Relaxed surfaces of SrPd6As4 (P-6m2)

Miller indices refer to the conventional cell with roughly a = 7.4 Å, c = 4.1 Å. A slab's termination, or an adsorbate's site, needn't be the most stable one. Unless it was free, the lattice is the bulk crystal's, which may come from another functional.

A (10-10) slab with H added as an adsorbate (16 As, 1 H, 24 Pd and 4 Sr atoms), relaxed in RPBE with the first 22 atoms held:
45
Lattice="-8.2925 0 0 -4.1462 -7.4559 0 0 0 26.9526" pbc="T T F"
As -10.366 -5.011 6.413
As -6.219 -5.011 6.413
As -6.219 -2.445 6.413
As -2.073 -2.445 6.413
Pd -8.292 -3.728 7.27
Pd -4.146 -3.728 7.27
Sr -4.146 0 7.548
Sr 0 0 7.548
Pd -10.366 -5.207 8.95
Pd -6.219 -5.207 8.95
Pd -6.219 -2.249 8.95
Pd -2.073 -2.249 8.95
As -8.292 -3.728 9.832
As -4.146 -3.728 9.832
As -6.219 0 10.138
As -2.073 0 10.138
Pd -8.292 -5.996 11.141
Pd -4.146 -5.996 11.141
Pd -8.292 -1.46 11.141
Pd -4.146 -1.46 11.141
Pd -6.219 -3.728 11.546
Pd -2.073 -3.728 11.546
As -10.363 -5.852 12.893
As -6.219 -5.85 12.878
As -6.224 -1.605 12.882
As -2.067 -1.598 12.906
Pd -4.151 -7.452 13.683
Pd -4.157 -0.005 13.715
Sr -8.298 -3.729 14.218
Sr -4.139 -3.715 14.205
Pd -6.198 -5.917 15.338
Pd -10.427 -5.927 15.371
Pd -6.191 -1.512 15.365
Pd -2.086 -1.459 15.413
As -8.256 -0.042 16.317
As -4.12 -0.049 16.348
As -6.202 -3.764 16.837
As -10.366 -3.781 16.854
Pd -8.279 -2.362 17.231
Pd -8.289 -5.22 17.309
Pd -4.144 -2.371 17.27
Pd -4.095 -5.275 17.533
Pd -6.13 -7.286 17.805
Pd -6.189 -0.011 17.763
H -5.174 -6.097 18.663

A (10-10) slab with H added as an adsorbate (16 As, 1 H, 24 Pd and 4 Sr atoms), relaxed in RPBE with the first 22 atoms held:
45
Lattice="-8.2925 0 0 -4.1462 -7.4559 0 0 0 26.9526" pbc="T T F"
As -10.366 -5.011 6.413
As -6.219 -5.011 6.413
As -6.219 -2.445 6.413
As -2.073 -2.445 6.413
Pd -8.292 -3.728 7.27
Pd -4.146 -3.728 7.27
Sr -4.146 0 7.548
Sr 0 0 7.548
Pd -10.366 -5.207 8.95
Pd -6.219 -5.207 8.95
Pd -6.219 -2.249 8.95
Pd -2.073 -2.249 8.95
As -8.292 -3.728 9.832
As -4.146 -3.728 9.832
As -6.219 0 10.138
As -2.073 0 10.138
Pd -8.292 -5.996 11.141
Pd -4.146 -5.996 11.141
Pd -8.292 -1.46 11.141
Pd -4.146 -1.46 11.141
Pd -6.219 -3.728 11.546
Pd -2.073 -3.728 11.546
As -6.219 -5.885 12.82
As -6.219 -1.601 12.886
As -2.073 -1.617 12.879
As -10.366 -5.832 12.956
Pd -12.41 -7.426 13.667
Pd -8.321 -7.426 13.667
Sr -8.244 -3.724 14.26
Sr -4.195 -3.724 14.26
Pd -6.219 -6.11 15.253
Pd -2.073 -1.558 15.311
Pd -6.219 -1.457 15.308
Pd -10.366 -5.983 15.531
As -8.298 -7.287 16.423
As -4.14 -7.287 16.423
As -10.366 -3.781 16.779
Pd -7.98 -4.857 17.15
Pd -4.458 -4.857 17.15
As -6.219 -3.007 17.358
Pd -8.655 -2.105 17.6
Pd -3.783 -2.105 17.6
Pd -6.219 -7.272 17.831
Pd -6.219 -0.425 17.8
H -2.073 -1.435 18.437

A (10-11) slab with H added as an adsorbate (12 As, 1 H, 18 Pd and 3 Sr atoms), relaxed in RPBE with the first 17 atoms held:
34
Lattice="7.4559 0 0 3.7279 7.6736 0 0 0 25.522" pbc="T T F"
Pd 7.456 1.172 6.836
As 2.364 0.057 7.185
As 5.092 0.057 7.185
As 7.456 3.599 7.319
Pd 2.223 2.534 8.123
Pd 5.232 2.534 8.123
Pd 6.012 5.52 8.532
Pd 8.9 5.52 8.532
As 3.728 4.562 8.965
Pd 3.728 0.405 9.432
Sr 0 0 9.594
Pd 7.456 3.3 9.939
As 2.129 2.155 10.674
As 5.327 2.155 10.674
As 7.456 5.862 10.757
Pd 5.188 4.761 11.465
Pd 9.724 4.761 11.465
Pd 2.266 0.008 11.996
Pd 8.935 7.671 11.985
As 3.751 6.683 12.624
Pd 3.743 2.58 12.784
Sr 7.416 2.225 13.093
Pd 7.486 5.662 13.634
As 9.565 4.376 14.07
As 5.432 4.423 14.269
As 3.784 0.466 14.356
Pd 5.211 7.062 14.834
Pd 9.803 7.089 14.792
Pd 2.163 2.156 15.301
Pd 5.346 2.179 15.444
Pd 3.652 4.66 15.974
As 7.5 1.098 16.214
Sr 7.765 4.459 16.677
H 2.719 4.552 17.388

A (10-11) slab with H added as an adsorbate (12 As, 1 H, 18 Pd and 3 Sr atoms), relaxed in RPBE with the first 17 atoms held:
34
Lattice="7.4559 0 0 3.7279 7.6736 0 0 0 25.522" pbc="T T F"
Pd 7.456 1.172 6.836
As 2.364 0.057 7.185
As 5.092 0.057 7.185
As 7.456 3.599 7.319
Pd 2.223 2.534 8.123
Pd 5.232 2.534 8.123
Pd 6.012 5.52 8.532
Pd 8.9 5.52 8.532
As 3.728 4.562 8.965
Pd 3.728 0.405 9.432
Sr 0 0 9.594
Pd 7.456 3.3 9.939
As 2.129 2.155 10.674
As 5.327 2.155 10.674
As 7.456 5.862 10.757
Pd 5.188 4.761 11.465
Pd 9.724 4.761 11.465
Pd 5.979 7.673 11.989
Pd 8.933 7.673 11.989
As 3.728 6.676 12.624
Pd 3.728 2.579 12.762
Sr 7.456 2.183 13.139
Pd 7.456 5.662 13.652
As 5.411 4.373 14.145
As 9.501 4.373 14.145
As 3.728 0.47 14.379
Pd 5.159 7.053 14.819
Pd 9.753 7.053 14.819
Pd 2.2 2.16 15.599
Pd 5.256 2.16 15.599
Pd 3.728 4.629 15.94
As 7.456 1.061 16.238
H 3.728 2.94 16.554
Sr 7.456 4.415 16.614

A (10-11) slab with H added as an adsorbate (12 As, 1 H, 18 Pd and 3 Sr atoms), relaxed in RPBE with the first 17 atoms held:
34
Lattice="7.4559 0 0 3.7279 7.6736 0 0 0 25.522" pbc="T T F"
Pd 7.456 1.172 6.836
As 2.364 0.057 7.185
As 5.092 0.057 7.185
As 7.456 3.599 7.319
Pd 2.223 2.534 8.123
Pd 5.232 2.534 8.123
Pd 6.012 5.52 8.532
Pd 8.9 5.52 8.532
As 3.728 4.562 8.965
Pd 3.728 0.405 9.432
Sr 0 0 9.594
Pd 7.456 3.3 9.939
As 2.129 2.155 10.674
As 5.327 2.155 10.674
As 7.456 5.862 10.757
Pd 5.188 4.761 11.465
Pd 9.724 4.761 11.465
Pd 2.245 0.009 11.996
Pd 5.191 0.001 11.98
As 3.722 6.679 12.62
Pd 3.714 2.581 12.787
Sr 7.449 2.179 13.131
Pd 7.413 5.66 13.613
As 9.492 4.386 14.05
As 5.402 4.368 14.212
As 3.688 0.461 14.386
Pd 5.12 7.042 14.834
Pd 9.706 7.013 14.801
Pd 5.298 2.129 15.449
Pd 2.144 2.111 15.621
Pd 3.623 4.5 15.936
As 7.399 0.992 16.243
Sr 7.597 4.402 16.609
H 2.738 3.356 16.928

A (10-11) slab with H added as an adsorbate (12 As, 1 H, 18 Pd and 3 Sr atoms), relaxed in RPBE with the first 18 atoms held:
34
Lattice="7.4559 0 0 3.7279 7.6736 0 0 0 25.522" pbc="T T F"
Sr 7.456 4.534 6.462
As 7.456 1.057 6.768
Pd 3.728 4.611 7.097
Pd 2.129 2.146 7.602
Pd 5.326 2.146 7.602
Pd 5.19 7.01 8.17
Pd 9.722 7.01 8.17
As 3.728 0.43 8.643
As 5.392 4.363 8.86
As 9.52 4.363 8.86
Pd 7.456 5.54 9.594
Sr 7.456 2.24 9.939
Pd 3.728 2.633 10.191
As 3.728 6.725 10.355
Pd 2.244 0.03 10.983
Pd 5.212 0.03 10.983
Pd 5.188 4.761 11.557
Pd 9.724 4.761 11.557
As 2.163 2.215 12.332
As 5.293 2.215 12.332
As 7.456 5.839 12.319
Pd 7.456 3.379 13.093
Sr 3.728 7.532 13.45
Pd 3.728 0.383 13.581
Pd 6.006 5.557 14.595
Pd 8.905 5.557 14.595
Pd 2.22 2.526 14.92
Pd 5.236 2.526 14.92
As 3.728 4.689 15.36
As 7.456 3.581 15.69
As 2.373 0.116 15.844
As 5.083 0.116 15.844
Pd 7.456 1.163 16.195
H 3.728 4.947 16.873

A (20-21) slab (16 As, 24 Pd and 4 Sr atoms), relaxed in RPBE with the first 22 atoms held:
44
Lattice="7.4559 0 0 3.7279 10.5099 0 0 0 24.5573" pbc="T T F"
As 7.456 3.18 6.337
As 5.306 8.955 6.92
As 9.605 8.955 6.92
Sr 7.456 6.471 6.985
Pd 1.424 1.065 7.096
Pd 6.032 1.065 7.096
Pd 2.121 3.89 7.523
Pd 5.335 3.89 7.523
Pd 3.728 6.896 7.671
Pd 7.456 9.826 7.776
As 3.728 1.962 7.906
As 7.456 0.125 8.997
As 2.129 5.662 9.36
As 5.327 5.662 9.36
Pd 5.188 8.383 9.48
Pd 9.724 8.383 9.48
Sr 7.456 3.271 9.664
Pd 2.244 0.84 9.915
Pd 5.212 0.84 9.915
Pd 3.728 3.558 10.032
Pd 7.456 6.499 10.434
As 7.456 9.188 10.513
As 3.728 7.377 11.607
As 2.158 2.423 11.87
As 5.298 2.423 11.87
Pd 2.293 5.152 11.988
Pd 5.163 5.152 11.988
Sr 7.456 0.012 12.183
Pd 5.951 8.207 12.425
Pd 8.961 8.207 12.425
Pd 3.728 0.366 12.556
Pd 7.456 3.155 12.87
As 7.456 5.971 13.107
As 3.728 4.119 14.253
Pd 2.225 1.945 14.465
Pd 5.231 1.945 14.465
As 5.921 9.754 14.511
As 8.991 9.754 14.511
Pd 6.025 4.764 14.817
Pd 8.887 4.764 14.817
Sr 3.728 7.269 14.929
Pd 7.456 7.657 14.885
Pd 7.456 0.238 15.201
As 7.456 2.761 15.575

A (20-21) slab with H added as an adsorbate (16 As, 1 H, 24 Pd and 4 Sr atoms), relaxed in RPBE with the first 22 atoms held:
45
Lattice="7.4559 0 0 3.7279 10.5099 0 0 0 24.5573" pbc="T T F"
As 7.456 3.18 6.337
As 5.306 8.955 6.92
As 9.605 8.955 6.92
Sr 7.456 6.471 6.985
Pd 1.424 1.065 7.096
Pd 6.032 1.065 7.096
Pd 2.121 3.89 7.523
Pd 5.335 3.89 7.523
Pd 3.728 6.896 7.671
Pd 7.456 9.826 7.776
As 3.728 1.962 7.906
As 7.456 0.125 8.997
As 2.129 5.662 9.36
As 5.327 5.662 9.36
Pd 5.188 8.383 9.48
Pd 9.724 8.383 9.48
Sr 7.456 3.271 9.664
Pd 2.244 0.84 9.915
Pd 5.212 0.84 9.915
Pd 3.728 3.558 10.032
Pd 7.456 6.499 10.434
As 7.456 9.188 10.513
As 3.725 7.367 11.616
As 2.155 2.415 11.879
As 5.296 2.42 11.869
Pd 2.291 5.14 11.974
Pd 5.158 5.118 12.036
Sr 7.423 0.001 12.185
Pd 5.949 8.222 12.402
Pd 8.93 8.126 12.495
Pd 3.771 0.355 12.579
Pd 7.449 3.198 12.873
As 7.476 5.921 13.045
As 3.799 4.12 14.278
Pd 2.223 1.913 14.458
Pd 5.251 2.017 14.474
As 8.963 9.704 14.53
As 5.907 9.751 14.496
Pd 8.942 4.734 14.787
Sr 3.756 7.264 14.935
Pd 7.36 7.557 14.921
Pd 6.075 4.827 14.98
Pd 7.428 0.211 15.188
As 7.496 2.716 15.57
H 6.23 6.419 15.748

A (20-21) slab with H added as an adsorbate (16 As, 1 H, 24 Pd and 4 Sr atoms), relaxed in RPBE with the first 22 atoms held:
45
Lattice="7.4559 0 0 3.7279 10.5099 0 0 0 24.5573" pbc="T T F"
As 7.456 3.18 6.337
As 5.306 8.955 6.92
As 9.605 8.955 6.92
Sr 7.456 6.471 6.985
Pd 1.424 1.065 7.096
Pd 6.032 1.065 7.096
Pd 2.121 3.89 7.523
Pd 5.335 3.89 7.523
Pd 3.728 6.896 7.671
Pd 7.456 9.826 7.776
As 3.728 1.962 7.906
As 7.456 0.125 8.997
As 2.129 5.662 9.36
As 5.327 5.662 9.36
Pd 5.188 8.383 9.48
Pd 9.724 8.383 9.48
Sr 7.456 3.271 9.664
Pd 2.244 0.84 9.915
Pd 5.212 0.84 9.915
Pd 3.728 3.558 10.032
Pd 7.456 6.499 10.434
As 7.456 9.188 10.513
As 3.728 7.351 11.619
As 2.16 2.408 11.879
As 5.296 2.408 11.879
Pd 2.297 5.104 12.044
Pd 5.158 5.104 12.044
Sr 3.728 10.502 12.183
Pd 5.969 8.169 12.441
Pd 8.942 8.169 12.441
Pd 3.728 0.353 12.594
Pd 7.456 3.185 12.883
As 7.456 5.906 12.973
As 3.728 4.119 14.353
Pd 2.212 1.963 14.484
Pd 5.244 1.963 14.484
As 5.941 9.715 14.519
As 8.971 9.715 14.519
Pd 6.049 4.811 14.925
Pd 8.863 4.811 14.925
Sr 3.728 7.255 14.935
Pd 7.456 7.463 14.892
Pd 7.456 0.175 15.187
As 7.456 2.665 15.545
H 7.456 5.861 15.785

A (20-21) slab with H added as an adsorbate (16 As, 1 H, 24 Pd and 4 Sr atoms), relaxed in RPBE with the first 22 atoms held:
45
Lattice="7.4559 0 0 3.7279 10.5099 0 0 0 24.5573" pbc="T T F"
As 7.456 3.18 6.337
As 5.306 8.955 6.92
As 9.605 8.955 6.92
Sr 7.456 6.471 6.985
Pd 1.424 1.065 7.096
Pd 6.032 1.065 7.096
Pd 2.121 3.89 7.523
Pd 5.335 3.89 7.523
Pd 3.728 6.896 7.671
Pd 7.456 9.826 7.776
As 3.728 1.962 7.906
As 7.456 0.125 8.997
As 2.129 5.662 9.36
As 5.327 5.662 9.36
Pd 5.188 8.383 9.48
Pd 9.724 8.383 9.48
Sr 7.456 3.271 9.664
Pd 2.244 0.84 9.915
Pd 5.212 0.84 9.915
Pd 3.728 3.558 10.032
Pd 7.456 6.499 10.434
As 7.456 9.188 10.513
As 3.728 7.297 11.585
As 2.217 2.41 11.939
As 5.239 2.41 11.939
Pd 2.219 5.129 11.937
Pd 5.237 5.129 11.937
Sr 3.728 10.465 12.186
Pd 5.944 8.093 12.425
Pd 8.968 8.093 12.425
Pd 3.728 0.222 12.553
Pd 7.456 3.091 12.864
As 7.456 5.825 13.142
Pd 2.234 1.728 14.542
Pd 5.222 1.728 14.542
As 5.921 9.612 14.516
As 8.99 9.612 14.516
Pd 5.992 4.56 14.808
Pd 8.92 4.56 14.808
Sr 3.728 7.015 14.851
Pd 7.456 7.552 14.883
Pd 7.456 0.046 15.224
As 7.456 2.575 15.537
As 3.728 3.729 15.46
H 3.728 3.481 16.977
